Crystal record: CdAt2 (P42/nmc)

CdAt2 was built from ZnAt2 (P42/nmc; itself a constructed crystal) by replacing Zn by Cd.

Method
Structure relaxed by HSE06+D3 in the program VASP. Also run on that structure: HLE17 (VASP). Relaxed separately: r2SCAN+D3(BJ) (our DFT code) and r2SCAN+D4+SOC (our DFT code).

Computing times, on virtual CPUs of a shared AMD EPYC server
Method | k-points | One run
HSE06+D3 (VASP) | 4×4×2 | not given
r2SCAN+D3(BJ) (our DFT code) | 5×5×2 | 47 s on 1 CPU
r2SCAN+D4+SOC (our DFT code) | 5×5×2 | 57 s on 2 CPUs
HLE17 (VASP) | 5×5×2 | not given
RS-DDH (VASP) | 3×3×1 | not given
One run is the wall time to compute the 6-atom cell from scratch, at fixed geometry with those k-points, plus any analysis of its bands, orbitals and charges, which differs between methods. One run of RS-DDH (VASP) leaves out the run for its permittivity. Semilocal runs correct the energies, forces and stresses of HSE06+D3 (VASP) for a coarse k-mesh, and a single run's time leaves them out.

Spin-orbit coupling splits the 6p bands of At by 2 eV or more, so the gaps, masses and densities of states of a method without it are rough. HSE06+D3 (VASP): In tests on layered crystals, this functional mostly had a layer's own lattice within 1%, but put the layers 2 to 3% too far apart. HLE17 is the meta-GGA TPSS with its exchange raised by a quarter and its correlation halved, for band gaps. The HSE06+D3 k-mesh is coarse, which can put its gap about 0.05 eV off.

Structure
{"space_group": "P42/nmc (No. 137, origin choice 1)", "abc_angstrom": [4.505, 4.505, 13.388], "angles": [90, 90, 90], "sites": [["Cd", "2b", 0, 0, 0.5], ["At", "4d", 0, 0.5, 0.1358]]}

Cd has 4 At at 2.90 Å.

Stability
At 0 K, HSE06+D3 finds no imaginary vibration at the zone centre.

Properties
Band gap (eV): HSE06+D3 gives 2.14, r2SCAN+D3(BJ) gives 1.64, r2SCAN+D4+SOC gives 0.81, HLE17 gives 2.08
Formation energy (eV/atom): r2SCAN+D3(BJ) gives −0.778, r2SCAN+D4+SOC gives −0.421
Volume per atom (Å³): HSE06+D3 gives 45.29, r2SCAN+D3(BJ) gives 44.20, r2SCAN+D4+SOC gives 45.11
Harmonic-mean electron mass (m_e): r2SCAN+D3(BJ) gives 0.167, r2SCAN+D4+SOC gives 0.128, HLE17 gives 0.254
Harmonic-mean hole mass (m_e): r2SCAN+D3(BJ) gives 0.50, r2SCAN+D4+SOC gives 0.22
Highest TO phonon at Γ (cm⁻¹): HSE06+D3 gives 155, r2SCAN+D3(BJ) gives 154

In HSE06+D3 the gap is direct; the valence edge is mainly At p; the conduction edge is mainly Cd s, At p and At s.